Relaxed structures: amorphous SiO2/HfO2 with an oxide layer of 75% W and 25% La

Each slab has the added oxide between SiO2 below and HfO2 above. Learned potentials melted, quenched and relaxed it. DFT then relaxed only its middle, for up to 12 steps.

A slab (Hf24La2O117Si24W6), relaxed in r2SCAN:
173
Lattice="10.5 0 0 0 10.5 0 0 0 31" pbc="T T F"
O 3.003 5.303 5.494
O 2.218 7.992 5.527
O 0.328 6.162 5.726
O 0.389 10.054 5.764
O 3.948 2.685 6.047
Si 1.937 6.441 6.031
O 3.007 0.001 6.056
O 8.006 0.011 6.185
Si 4.059 4.326 6.339
O 5.602 4.932 6.274
O 9.13 8.247 6.253
Si 1.809 9.397 6.289
O 8.254 5.712 6.491
Si 9.46 9.825 6.548
Si 9.542 6.713 6.605
Si 3.913 1.186 6.766
O 5.473 0.71 6.922
Si 6.841 5.403 7.271
Si 6.946 0.243 7.428
O 2.064 6.485 7.657
O 3.537 4.511 7.82
O 1.465 8.93 7.852
O 9.767 10.467 8.038
O 6.519 6.773 8.094
O 10.076 6.903 8.131
O 3.166 1.264 8.211
O 7.048 4.171 8.326
O 6.835 9.361 8.298
O 7.665 1.368 8.379
Si 1.074 7.456 8.492
Si 9.141 1.09 9.054
O 1.809 3.472 9.229
Si 6.793 7.977 9.153
O 10.055 2.446 9.289
Si 3.27 4.124 9.364
Si 3.459 1.284 9.819
Si 7.02 4.177 9.935
O 4.083 2.818 10.014
O 5.461 8.092 10.026
Si 0.483 3.49 10.106
O 1.111 7.498 10.093
O 8.027 7.69 10.141
O 0.229 5.071 10.27
O 3.263 5.486 10.261
O 4.37 10.498 10.295
O 8.932 0.415 10.515
O 8.266 5.055 10.504
O 5.773 5.021 10.553
O 2.134 1.057 10.728
O 6.976 2.735 10.663
Si 4.685 9.069 11.032
Si 0.574 6.371 11.148
Si 8.258 6.513 11.237
O 3.47 8.06 11.457
O 0.64 2.971 11.624
Si 3.28 6.438 11.602
O 9.704 6.797 11.902
Si 9.137 0.706 12.088
Si 1.404 1.595 12.079
Si 5.891 5.328 12.163
O 1.782 6.204 12.22
Si 7.002 2.57 12.305
O 7.059 6.463 12.339
O 5.634 9.335 12.318
O 0.191 0.553 12.478
O 8.57 2.168 12.541
O 4.437 5.866 12.603
O 6.162 1.297 12.853
O 6.396 3.962 12.886
O 8.219 10.126 12.945
Si 6.567 10.267 13.236
O 2.343 1.988 13.286
O 6.528 9.79 14.78
La 1.855 3.242 15.047
O 7.585 2.74 15.125
O 2.635 5.673 15.234
O 0.923 0.453 15.257
O 4.313 3.217 15.513
O 3.896 0.34 15.655
La 8.915 9.668 15.724
O 10.143 3.606 15.835
O 2.315 8.619 15.768
O 9.271 7.55 16.249
O 4.635 7.682 16.196
W 2.12 10.302 16.381
W 8.642 2.85 16.465
W 3.042 6.782 16.528
Hf 5.405 9.563 16.543
W 4.385 2.062 16.82
O 5.926 1.119 16.872
O 9.04 1.173 16.898
O 2.51 1.8 16.979
O 1.435 6.996 17.419
O 7.217 9.355 17.51
O 0.941 9.974 17.741
O 7.806 3.777 17.826
O 3.713 5.677 17.782
O 3.84 9.801 17.847
Hf 10.002 6.871 17.852
O 4.592 3.081 18.311
O 0.022 4.854 18.403
O 9.556 8.419 19.114
O 8.614 6.216 19.295
O 0.106 2.376 19.393
Hf 7.5 9.565 19.506
O 5.759 0.554 19.628
Hf 3.884 4.606 19.6
O 5.734 5.549 19.627
O 2.202 8.425 19.634
O 5.664 8.456 19.574
O 2.307 3.266 19.687
Hf 7.522 4.598 19.657
O 9.105 0.3 19.807
O 2.332 0.437 19.785
O 2.075 5.593 19.773
Hf 0.56 9.771 19.812
Hf 3.891 9.538 19.87
W 0.601 4.15 19.953
O 9.177 3.873 20.57
O 6.866 2.873 20.669
Hf 2.328 1.834 21.15
Hf 9.478 1.88 21.059
O 4.309 2.79 21.074
Hf 5.725 7.035 21.081
Hf 2.159 7.073 21.137
Hf 9.188 7.088 21.105
O 7.585 8.283 21.119
W 5.751 1.545 21.156
O 0.383 8.232 21.323
O 0.333 5.624 21.419
O 3.957 8.113 21.397
O 3.981 5.61 21.495
O 4.128 0.37 21.603
O 0.528 0.488 21.558
O 7.298 0.495 21.634
O 7.465 5.723 21.575
O 0.716 3.034 21.676
O 2.235 1.556 23.238
O 5.732 1.557 23.234
O 9.233 1.558 23.235
O 2.235 6.804 23.221
O 5.739 6.807 23.22
O 9.242 6.804 23.218
O 2.238 4.274 23.42
O 5.737 4.277 23.413
O 9.237 4.276 23.418
O 2.236 9.529 23.425
O 5.735 9.53 23.429
O 9.238 9.53 23.422
Hf 0.487 0.145 23.717
Hf 3.986 0.146 23.721
Hf 7.487 0.146 23.718
Hf 0.488 5.391 23.701
Hf 3.987 5.393 23.7
Hf 7.487 5.395 23.699
Hf 2.237 2.809 24.819
Hf 5.736 2.812 24.814
Hf 9.235 2.81 24.817
Hf 2.236 8.053 24.809
Hf 5.737 8.055 24.81
Hf 9.238 8.053 24.806
O 0.482 1.511 25.191
O 3.988 1.514 25.194
O 7.484 1.516 25.19
O 0.487 3.954 25.235
O 3.988 3.958 25.235
O 7.484 3.96 25.233
O 0.486 6.755 25.177
O 3.99 6.761 25.172
O 7.489 6.762 25.172
O 0.487 9.198 25.238
O 3.983 9.201 25.244
O 7.49 9.202 25.239

A slab (Hf24La2O117Si24W6), relaxed in r2SCAN:
173
Lattice="10.5 0 0 0 10.5 0 0 0 30" pbc="T T F"
O 2.867 2.865 5.131
O 5.545 3.432 5.098
O 0.218 3.483 5.093
O 0.972 0.906 5.23
O 7.656 1.917 5.167
O 0.403 8.743 5.287
O 8.999 10.304 5.286
O 10.279 6.094 5.404
O 8.203 4.44 5.503
Si 1.363 2.436 5.62
Si 7.058 3.302 5.715
O 2.228 7.192 5.816
Si 0.024 10.211 5.808
Si 9.795 4.607 5.854
Si 7.805 0.562 6.032
Si 4.264 2.882 5.978
Si 0.621 7.326 6.027
O 6.435 10.212 6.027
O 4.045 9.175 6.277
O 4.459 1.349 6.506
Si 3.308 7.849 6.825
Si 5.028 10.358 6.81
O 8.002 7.269 6.944
O 4.31 6.599 7.115
O 1.403 2.57 7.242
O 4.238 3.925 7.235
O 6.815 3.069 7.286
O 0.079 10.281 7.445
O 10.083 4.404 7.465
O 8.265 0.832 7.577
O 2.075 5.135 7.647
O 0.199 7.421 7.611
Si 3.682 5.298 7.868
Si 1.043 3.939 8.041
O 2.537 8.238 8.214
Si 8.406 7.612 8.364
O 5.268 10.115 8.389
Si 9.358 0.05 8.498
Si 6.411 3.204 8.848
Si 1.135 7.931 8.892
O 8.906 9.041 8.929
O 4.987 2.528 9.062
O 6.55 4.815 9.116
O 6.204 7.741 9.158
O 3.928 5.442 9.435
Si 5.765 9.236 9.646
O 1.106 3.628 9.659
O 8.288 6.627 9.69
O 9.744 0.955 9.752
Si 6.686 6.259 9.821
O 1.131 6.664 9.879
O 0.954 9.232 9.903
O 7.259 2.352 9.989
O 6.97 10.148 10.209
La 3.571 2.04 10.558
O 4.673 9.094 10.848
Si 6.839 1.093 10.972
Si 4.293 5.409 11.032
O 5.767 6.167 11.161
Si 9.569 1.227 11.335
Si 0.749 3.635 11.285
Si 1.508 6.516 11.45
Si 1.164 9.453 11.51
O 9.887 2.801 11.586
O 4.302 3.932 11.564
O 5.396 1.067 11.697
O 3.085 6.307 11.684
O 0.7 5.154 11.874
O 2.563 10.222 11.937
O 0.1 0.125 12.036
O 8.121 1.003 11.985
O 1.815 2.675 12.006
O 1.054 7.945 12.14
W 4.44 9.638 12.68
O 6.261 9.436 13.223
O 3.873 8.208 13.357
La 1.751 1.343 14.001
O 3.966 0.344 14.058
O 2.002 3.822 14.463
O 0.859 9.483 14.532
Si 6.79 9.656 14.729
O 7.295 0.753 14.862
O 1.626 6.747 15.091
O 8.101 8.842 15.258
W 1.523 5.007 15.656
O 5.662 9.353 15.796
O 10.287 4.727 15.944
W 1.287 8.521 15.929
O 9.146 2.143 16.059
O 2.992 8.877 16.069
O 2.463 1.191 16.169
Hf 4.209 0.145 16.354
O 9.925 7.562 16.458
W 7.525 1.431 16.563
O 5.696 1.504 16.795
O 2.422 4.626 17.116
W 8.542 8.459 17.083
O 0.648 9.733 17.201
O 8.042 10.405 17.391
O 7.426 3.242 17.451
Hf 9.574 3.589 17.521
O 7.281 7.299 17.459
O 0.772 2.572 17.785
O 1.565 7.267 17.772
Hf 1.777 0.734 18.136
O 3.582 10.404 18.183
O 0.136 4.896 18.724
O 3.101 2.251 19.046
O 9.005 8.458 18.954
O 8.94 2.39 19.125
Hf 1.82 3.804 19.131
O 3.799 8.001 19.107
O 8.309 5.318 19.274
W 2.111 7.417 19.422
Hf 7.177 3.537 19.507
O 5.791 5.045 19.533
O 2.76 5.546 19.562
Hf 7.167 7.076 19.673
O 6.378 8.932 19.718
O 0.863 0.968 19.949
O 1.318 9.02 19.886
O 6.012 2.087 20.13
Hf 9.843 5.231 20.638
O 0.602 6.848 20.632
Hf 4.199 1.825 20.656
Hf 9.961 8.761 20.738
Hf 9.892 1.838 20.79
O 0.629 3.604 20.825
Hf 4.373 5.494 20.836
Hf 4.751 8.76 20.761
O 5.797 6.977 21.146
O 8.996 0.004 21.229
O 8.608 7.146 21.196
O 3.701 10.491 21.225
O 3.533 3.642 21.268
O 8.446 3.62 21.269
O 3.266 7.218 21.334
O 4.587 1.831 22.914
O 9.838 1.832 22.916
O 4.59 5.333 22.917
O 9.84 5.332 22.917
O 4.59 8.831 22.917
O 9.839 8.831 22.916
O 2.061 1.829 23.111
O 7.311 1.829 23.11
O 2.06 5.328 23.111
O 7.312 5.328 23.112
O 2.062 8.827 23.112
O 7.311 8.828 23.112
Hf 3.174 0.079 23.399
Hf 8.425 0.079 23.399
Hf 3.175 3.578 23.399
Hf 8.426 3.578 23.4
Hf 3.176 7.078 23.401
Hf 8.425 7.079 23.4
Hf 0.589 1.827 24.5
Hf 5.838 1.827 24.5
Hf 0.589 5.327 24.502
Hf 5.84 5.327 24.501
Hf 0.59 8.825 24.501
Hf 5.839 8.826 24.5
O 1.734 0.077 24.922
O 4.543 0.082 24.873
O 6.984 0.076 24.922
O 9.793 0.081 24.873
O 1.735 3.577 24.925
O 4.543 3.581 24.872
O 6.985 3.577 24.924
O 9.793 3.581 24.874
O 1.734 7.075 24.924
O 4.542 7.081 24.875
O 6.984 7.076 24.924
O 9.793 7.082 24.876

A slab (Hf24La2O117Si24W6), relaxed in r2SCAN:
173
Lattice="10.5 0 0 0 10.5 0 0 0 30" pbc="T T F"
O 1.528 5.65 5.039
O 10.086 7.745 5.138
O 2.357 2.89 5.24
O 7.409 8.107 5.226
O 4.692 8.739 5.179
O 2.846 0.21 5.287
O 0.362 1.265 5.314
O 3.949 4.829 5.663
Si 0.961 7.053 5.72
O 2.122 8.178 5.658
O 8.904 10.155 5.707
Si 1.901 1.433 5.802
Si 2.369 4.428 5.793
O 8.444 2.309 5.939
Si 8.849 8.543 5.859
Si 3.306 9.261 5.886
O 6.804 4.389 5.952
Si 5.981 8.136 5.99
Si 9.491 1.085 6.159
Si 5.364 5.053 6.433
O 5.612 6.641 6.473
Si 8.04 3.655 6.763
O 9.398 4.539 7.014
O 1.598 4.3 7.249
O 0.579 6.617 7.237
O 6.166 9.104 7.297
O 1.927 1.31 7.435
O 8.875 8.168 7.433
O 3.611 9.394 7.485
O 9.86 1.13 7.746
Si 0.256 5.11 7.752
O 5.057 4.369 7.864
O 7.438 3.297 8.24
Si 4.966 9.235 8.376
Si 0.757 1.27 8.551
Si 6.104 3.81 9.018
Si 8.677 8.246 8.985
O 7.626 7.081 9.331
O 4.546 7.902 9.301
O 0.158 5.176 9.363
O 10.202 7.98 9.442
O 5.582 10.341 9.394
O 0.789 10.415 9.409
O 8.133 9.636 9.629
O 0.918 2.412 9.657
O 5.241 2.633 9.723
O 2.585 5.971 10.008
O 6.698 4.855 10.139
Si 0.7 9.028 10.143
O 2.221 8.566 10.226
Si 3.322 7.403 10.273
Si 6.9 10.368 10.372
Si 1.142 5.447 10.649
Si 7.393 6.239 10.685
O 7.306 1.317 10.93
Si 4.621 2.225 11.172
Si 1.458 2.558 11.211
O 3.09 2.612 11.165
O 8.716 3.527 11.545
O 1.157 4.119 11.546
O 8.731 6.584 11.566
O 6.272 6.836 11.639
O 10.437 9.037 11.596
O 4.484 0.611 11.696
O 0.726 6.597 11.725
O 6.509 9.539 11.75
O 3.791 7.367 11.832
O 0.915 1.445 12.225
O 5.63 2.85 12.249
Si 9.95 7.473 12.229
W 7.613 2.579 12.415
Si 5.09 6.934 12.676
W 5.189 10.022 13.009
O 8.579 1.429 13.38
O 4.967 5.549 13.473
La 10.415 10.401 13.622
O 9.761 8.059 13.689
O 5.324 8.236 13.657
O 7.223 3.904 13.766
O 3.476 10.061 14.016
O 6.035 0.582 14.053
Si 5.884 4.581 14.399
O 4.989 3.533 15.199
O 6.517 5.677 15.499
O 1.638 8.851 15.463
W 3.325 9.881 15.862
O 10.121 0.401 16.116
O 5.032 9.863 16.245
O 2.951 0.991 16.383
O 1.408 6.163 16.424
La 5.359 1.91 16.573
O 9.093 5.56 16.602
O 7.611 1.312 16.721
W 1.31 7.762 16.968
W 7.45 5.586 17.078
W 9.24 1.217 17.388
O 3.026 8.677 17.412
O 10.065 2.796 17.516
O 10.168 8.278 17.461
O 6.739 3.921 17.554
O 6.959 7.144 17.844
O 9.153 0.035 18.879
O 1.521 7.475 18.996
O 4.921 2.231 19.067
O 8.384 5.025 19.239
O 4.948 9.96 19.238
O 1.502 2.279 19.301
O 8.368 2.356 19.294
O 1.489 4.731 19.294
O 4.77 7.436 19.263
O 4.854 4.703 19.398
Hf 6.48 8.485 19.442
O 1.499 10 19.37
Hf 10.251 3.49 19.519
Hf 10.298 8.755 19.548
Hf 6.668 3.561 19.623
Hf 3.219 8.746 19.591
Hf 3.178 3.443 19.685
O 8.445 8.022 19.663
Hf 4.997 0.846 20.734
Hf 1.462 0.904 20.803
Hf 8.467 0.924 20.798
Hf 1.44 6.077 20.779
Hf 4.841 6.107 20.817
Hf 8.462 6.28 20.827
O 6.656 2.03 21.033
O 10.2 2.06 21
O 6.566 7.228 21.004
O 10.337 7.28 20.979
O 6.821 9.992 21.04
O 3.278 2.01 21.074
O 3.081 7.276 21.052
O 10.16 4.767 21.21
O 3.261 10.002 21.247
O 10.138 10.021 21.236
O 3.144 4.712 21.289
O 6.715 4.765 21.263
O 1.448 0.641 22.913
O 4.948 0.639 22.915
O 8.451 0.642 22.915
O 1.451 5.889 22.913
O 4.949 5.89 22.91
O 8.449 5.892 22.913
O 1.453 3.363 23.109
O 4.951 3.363 23.11
O 8.451 3.364 23.108
O 1.455 8.614 23.111
O 4.952 8.613 23.111
O 8.451 8.615 23.109
Hf 3.202 4.478 23.397
Hf 6.701 4.478 23.396
Hf 10.202 4.478 23.395
Hf 3.204 9.728 23.4
Hf 6.702 9.729 23.4
Hf 10.203 9.728 23.398
Hf 1.452 1.891 24.498
Hf 4.952 1.893 24.5
Hf 8.452 1.893 24.498
Hf 1.453 7.141 24.497
Hf 4.951 7.14 24.497
Hf 8.45 7.142 24.497
O 3.2 0.6 24.87
O 6.701 0.6 24.87
O 10.202 0.596 24.87
O 3.202 3.041 24.927
O 6.702 3.04 24.924
O 10.202 3.037 24.921
O 3.204 5.849 24.867
O 6.7 5.848 24.867
O 10.2 5.846 24.867
O 3.202 8.29 24.929
O 6.701 8.289 24.925
O 10.202 8.286 24.921

A slab (Hf24La2O117Si24W6), relaxed in r2SCAN:
173
Lattice="10.5 0 0 0 10.5 0 0 0 31" pbc="T T F"
O 2.196 9.582 5.497
O 3.457 1.497 5.636
O 4.907 9.695 5.655
O 2.229 6.995 5.782
O 3.56 4.339 5.879
O 10.252 8.343 6.012
Si 3.481 10.419 6.067
Si 1.383 8.343 6.216
O 7.583 8.795 6.267
Si 2.72 5.62 6.546
Si 3.714 2.834 6.566
Si 6.082 9.27 6.732
O 10.402 2.577 6.777
O 9.355 0.16 6.852
O 1.267 4.969 6.866
Si 9.071 9.065 6.923
O 5.261 2.635 7.086
O 6.335 0.138 7.547
Si 0.986 3.529 7.541
Si 9.438 1.567 7.633
O 5.471 8.047 7.596
O 2.467 2.821 7.663
O 3.37 10.364 7.708
O 7.912 2.169 7.786
O 3.667 6.087 7.792
O 1.453 8.596 7.822
Si 6.341 1.71 7.902
O 9.073 8.654 8.512
Si 4.519 7.212 8.605
Si 2.511 9.425 8.725
O 0.241 3.894 8.914
O 10.253 1.353 9.027
O 9.43 6.233 9.252
O 3.45 8.221 9.316
O 5.997 1.649 9.507
O 5.585 6.799 9.742
Si 9.185 7.703 9.791
Si 9.98 4.905 9.92
O 6.114 9.518 10.024
O 1.825 9.923 10.101
O 8.554 4.425 10.559
O 0.022 7.986 10.633
Si 6.271 8.008 10.61
Si 5.975 0.508 10.67
Si 10.415 1.398 10.66
O 7.865 7.746 10.734
O 0.556 5.191 11.103
O 1.357 1.94 11.212
Si 0.771 9.281 11.194
O 10.149 10.428 11.275
O 9.351 2.288 11.448
O 4.586 0.613 11.495
O 7.158 0.681 11.79
Si 8.612 3.625 11.95
O 5.468 7.962 11.989
O 7.237 3.189 12.634
Si 0.517 4.968 12.707
O 1.311 8.84 12.664
Si 1.639 2.199 12.805
O 9.494 4.475 13.032
Si 4.369 0.712 13.117
Si 7.132 1.635 13.134
O 1.546 3.793 13.119
O 4.188 4.243 13.166
O 2.998 1.521 13.297
O 0.921 6.312 13.506
Si 4.938 8.218 13.47
O 0.441 1.5 13.661
O 9.46 8.069 13.681
O 4.319 9.675 13.682
O 5.667 1.431 13.761
Si 0.638 7.894 13.829
O 3.861 7.096 13.918
O 8.332 1.343 14.188
O 6.314 7.909 14.318
W 4.097 5.307 14.501
W 8.055 7.988 14.889
O 5.663 5.258 15.235
W 9.956 1.525 15.255
O 1.024 8.263 15.316
O 4.182 1.113 15.835
O 10.494 3.072 15.805
O 8.004 9.487 15.778
O 3.094 4.745 15.914
O 8.393 6.745 15.989
O 0.413 0.304 16.061
O 7.378 3.774 16.763
O 8.646 1.32 16.89
Hf 1.091 8.971 17.238
W 4.325 0.635 17.463
O 2.88 9.944 17.539
O 5.833 10.02 17.537
La 5.133 4.612 17.657
La 1.335 4.802 17.67
O 1.808 7.204 17.771
O 9.645 9.053 17.77
Hf 7.902 10.041 17.858
O 5.588 2.111 17.998
W 8.11 2.817 18.008
O 5.799 6.642 18.035
O 2.932 2.077 18.096
O 9.624 3.619 18.257
O 7.702 1.089 19.227
O 3.357 5.489 19.183
O 1.092 0.803 19.486
O 7.181 3.619 19.472
O 1.311 3.44 19.606
O 0.498 5.948 19.602
O 7.69 8.864 19.586
O 4.2 0.652 19.672
O 0.779 8.606 19.741
O 7.896 6.23 19.794
Hf 2.419 7.239 19.848
Hf 6.114 7.35 19.793
O 4.201 8.26 19.792
W 2.425 1.958 19.899
O 4.179 3.172 20.008
Hf 5.853 2.033 20.112
Hf 9.541 7.304 20.132
O 5.709 5.768 20.995
Hf 3.973 4.739 21.229
Hf 4.259 9.749 21.229
Hf 0.761 10.074 21.203
O 9.541 0.576 21.322
Hf 0.612 4.607 21.256
Hf 7.766 4.708 21.252
Hf 7.863 10.099 21.296
O 6.059 0.544 21.415
O 2.555 0.735 21.44
O 2.345 5.931 21.471
O 9.398 3.469 21.593
O 9.527 5.962 21.629
O 2.372 3.285 21.714
O 6.133 3.312 21.731
O 5.996 8.549 21.666
O 2.484 8.646 21.654
O 9.432 8.597 21.673
O 0.72 4.495 23.35
O 0.719 9.744 23.332
O 4.216 9.743 23.331
O 7.718 9.743 23.334
O 4.219 4.494 23.351
O 7.721 4.496 23.35
O 0.721 1.972 23.541
O 4.224 1.97 23.54
O 7.723 1.972 23.542
O 0.72 7.217 23.533
O 4.221 7.218 23.535
O 7.72 7.217 23.534
Hf 2.473 3.086 23.836
Hf 5.972 3.086 23.837
Hf 9.471 3.088 23.836
Hf 2.47 8.335 23.817
Hf 5.971 8.334 23.816
Hf 9.471 8.333 23.817
Hf 0.721 0.497 24.919
Hf 4.222 0.496 24.919
Hf 7.722 0.497 24.921
Hf 0.72 5.753 24.929
Hf 4.22 5.755 24.93
Hf 7.72 5.754 24.931
O 2.468 4.462 25.305
O 5.97 4.462 25.305
O 9.469 4.462 25.305
O 2.469 6.903 25.35
O 2.472 9.709 25.285
O 5.969 9.709 25.283
O 9.473 9.707 25.284
O 2.472 1.647 25.356
O 5.973 1.647 25.359
O 9.472 1.646 25.358
O 5.97 6.904 25.352
O 9.47 6.903 25.352

A slab (Hf24La2O117Si24W6), relaxed in r2SCAN:
173
Lattice="10.5 0 0 0 10.5 0 0 0 31" pbc="T T F"
O 2.8 1.732 5.443
O 3.78 4.45 5.537
O 2.109 9.531 5.676
O 5.702 6.305 5.792
O 2.849 6.98 5.868
Si 3.501 2.99 6.226
Si 4.111 5.93 6.187
O 8.087 7.658 6.262
Si 2.239 0.499 6.374
Si 1.842 8.138 6.517
O 0.204 7.961 6.574
O 4.866 2.257 6.716
O 8.111 5.045 6.664
Si 7.133 6.383 6.664
O 0.777 1.049 6.801
O 9.102 10.183 6.779
Si 9.228 8.556 7.031
O 8.94 2.442 7.089
Si 9.775 1.052 7.388
O 2.535 3.349 7.49
O 3.264 0.193 7.655
Si 8.142 3.76 7.689
O 4.159 5.885 7.811
O 6.579 3.515 7.967
O 2.259 8.384 8.086
Si 5.511 2.351 8.19
O 6.653 6.576 8.206
O 4.837 8.443 8.22
Si 3.508 9.333 8.549
O 8.918 8.432 8.622
Si 5.133 6.892 8.654
O 6.283 1.079 8.836
O 9.939 0.973 9.008
Si 2.794 3.078 9.059
O 8.663 4.085 9.2
O 4.367 2.756 9.259
O 1.714 2.071 9.641
O 2.84 4.43 10.014
Si 8.4 8.666 10.119
O 3.534 9.782 10.07
Si 0.275 1.654 10.247
O 4.623 6.487 10.16
Si 6.87 0.854 10.333
O 8.022 10.225 10.38
O 6.968 7.958 10.502
Si 8.514 3.487 10.702
O 7.49 2.239 10.806
Si 4.003 5.138 10.925
O 10.003 2.883 10.959
O 9.566 8.037 11.021
O 5.598 0.481 11.27
O 0.605 0.637 11.448
O 5.328 4.308 11.395
Si 4.316 10.046 11.443
O 7.932 4.56 11.745
O 1.47 8.742 11.85
O 0.909 6.26 12.042
Si 6.332 7.918 11.996
Si 0.217 7.711 12.097
O 4.84 8.637 12.103
O 3.146 0.109 12.44
O 3.298 5.465 12.351
Si 1.504 10.257 12.428
Si 6.468 4.816 12.477
O 6.266 6.452 12.574
O 7.302 8.768 12.976
Si 1.948 5.72 13.183
O 10.165 7.881 13.569
O 1.151 4.503 13.922
O 6.359 4.424 14.004
O 1.11 10.223 13.983
O 5.725 10.456 14.342
O 2.453 6.712 14.428
La 3.535 9.079 14.574
O 8.994 4.966 14.676
W 7.115 9.43 14.723
O 8.613 10.472 14.743
Si 10.486 4.679 15.057
Hf 10.17 9.096 15.112
O 5.781 8.101 15.352
O 8.365 8.043 15.464
La 7.113 5.824 15.637
O 4.406 2.973 15.909
O 0.042 3.263 16.008
O 0.503 5.862 16.064
O 1.383 8.472 16.182
W 2.228 6.562 16.462
O 4.059 10.03 16.46
O 3.774 7.557 16.722
O 2.927 4.998 16.807
O 6.842 9.814 16.909
O 9.993 9.804 17.044
W 5.215 8.93 17.353
O 8.533 1.615 17.549
W 9.565 3.07 17.545
W 4.242 3.382 17.552
O 8.53 4.45 17.559
O 5.299 4.873 17.958
O 5.945 7.391 18.092
O 1.65 6.985 18.22
Hf 8.435 10.171 18.229
O 5.361 2.155 18.34
O 2.675 2.743 18.259
Hf 0.96 9.09 18.281
O 2.119 0.037 18.622
O 8.767 7.949 18.791
O 4.9 9.762 18.892
O 0.094 2.947 19.005
O 10.076 10.332 19.494
Hf 5.33 6.181 19.681
O 7.209 0.038 19.779
Hf 1.74 1.626 19.794
O 7.379 5.358 19.821
O 3.526 4.936 19.902
Hf 5.33 1.031 20.027
O 10.176 5.81 19.951
O 3.907 7.479 20.144
Hf 2.187 6.652 20.208
W 8.602 6.82 20.198
O 1.1 8.36 20.296
O 3.566 1.797 20.57
O 6.774 7.568 20.678
O 5.729 2.828 21.055
O 8.911 3.112 21.24
O 1.672 3.26 21.187
Hf 3.761 3.717 21.435
Hf 10.482 4.301 21.411
O 9.04 8.115 21.439
Hf 0.016 9.705 21.408
Hf 7.223 4.09 21.481
Hf 7.167 9.426 21.501
O 1.431 0.533 21.611
O 5.543 0.084 21.823
O 5.341 5.278 21.753
O 1.656 5.732 21.896
O 8.764 0.124 21.951
O 8.722 5.602 21.953
O 0.052 4.304 23.531
O 3.552 4.303 23.527
O 7.052 4.302 23.529
O 0.051 9.554 23.527
O 3.553 9.552 23.528
O 7.052 9.553 23.529
O 0.052 1.58 23.725
O 3.553 1.579 23.724
O 7.053 1.58 23.725
O 0.054 6.831 23.721
O 3.553 6.83 23.726
O 7.054 6.829 23.725
Hf 1.801 0.467 24.01
Hf 5.303 0.467 24.012
Hf 8.801 0.468 24.012
Hf 1.802 5.718 24.013
Hf 5.303 5.717 24.013
Hf 8.803 5.717 24.012
Hf 0.053 3.053 25.113
Hf 3.553 3.053 25.111
Hf 7.052 3.054 25.113
Hf 0.053 8.302 25.111
Hf 3.553 8.303 25.112
Hf 7.054 8.302 25.112
O 1.802 1.907 25.535
O 5.302 1.907 25.537
O 8.803 1.909 25.538
O 1.806 4.348 25.485
O 5.299 4.348 25.486
O 8.799 4.349 25.487
O 1.801 7.157 25.537
O 5.303 7.157 25.537
O 8.805 7.157 25.538
O 1.801 9.598 25.483
O 5.302 9.597 25.485
O 8.801 9.597 25.485
